Relaxed crystal structures

Sr4CaSi2Sb (I4/mcm), relaxed in r2SCAN:
{"group": "I4/mcm", "cell": {"a": 8.097, "c": 15.786}, "sites": [["Sr", "16l", 0.1737, 0.6737, 0.139], ["Ca", "4c", 0, 0, 0], ["Sb", "4a", 0, 0, 0.25], ["Si", "8h", 0.3884, 0.8884, 0]]}

Ca5Si2Sb (I4/mcm), relaxed in r2SCAN:
{"group": "I4/mcm", "cell": {"a": 7.766, "c": 14.738}, "sites": [["Ca", "16l", 0.1706, 0.6706, 0.1395], ["Ca", "4c", 0, 0, 0], ["Sb", "4a", 0, 0, 0.25], ["Si", "8h", 0.386, 0.886, 0]]}

Ba4CaSi2Sb (I4/mcm), relaxed in r2SCAN:
{"group": "I4/mcm", "cell": {"a": 8.418, "c": 16.856}, "sites": [["Ba", "16l", 0.1785, 0.6785, 0.1382], ["Ca", "4c", 0, 0, 0], ["Sb", "4a", 0, 0, 0.25], ["Si", "8h", 0.3934, 0.8934, 0]]}

Ba4CaGe2Bi (I4/mcm), relaxed in r2SCAN:
{"group": "I4/mcm", "cell": {"a": 8.529, "c": 16.899}, "sites": [["Ba", "16l", 0.1742, 0.6742, 0.1374], ["Ca", "4c", 0, 0, 0], ["Bi", "4a", 0, 0, 0.25], ["Ge", "8h", 0.3854, 0.8854, 0]]}

Ba4CaGa2Sb (I4/mcm), relaxed in r2SCAN:
{"group": "I4/mcm", "cell": {"a": 8.834, "c": 15.969}, "sites": [["Ba", "16l", 0.1813, 0.6813, 0.138], ["Ca", "4c", 0, 0, 0], ["Sb", "4a", 0, 0, 0.25], ["Ga", "8h", 0.3897, 0.8897, 0]]}

Ba4CaGa2Bi (I4/mcm), relaxed in r2SCAN:
{"group": "I4/mcm", "cell": {"a": 8.888, "c": 16.141}, "sites": [["Ba", "16l", 0.1806, 0.6806, 0.1362], ["Ca", "4c", 0, 0, 0], ["Bi", "4a", 0, 0, 0.25], ["Ga", "8h", 0.3894, 0.8894, 0]]}
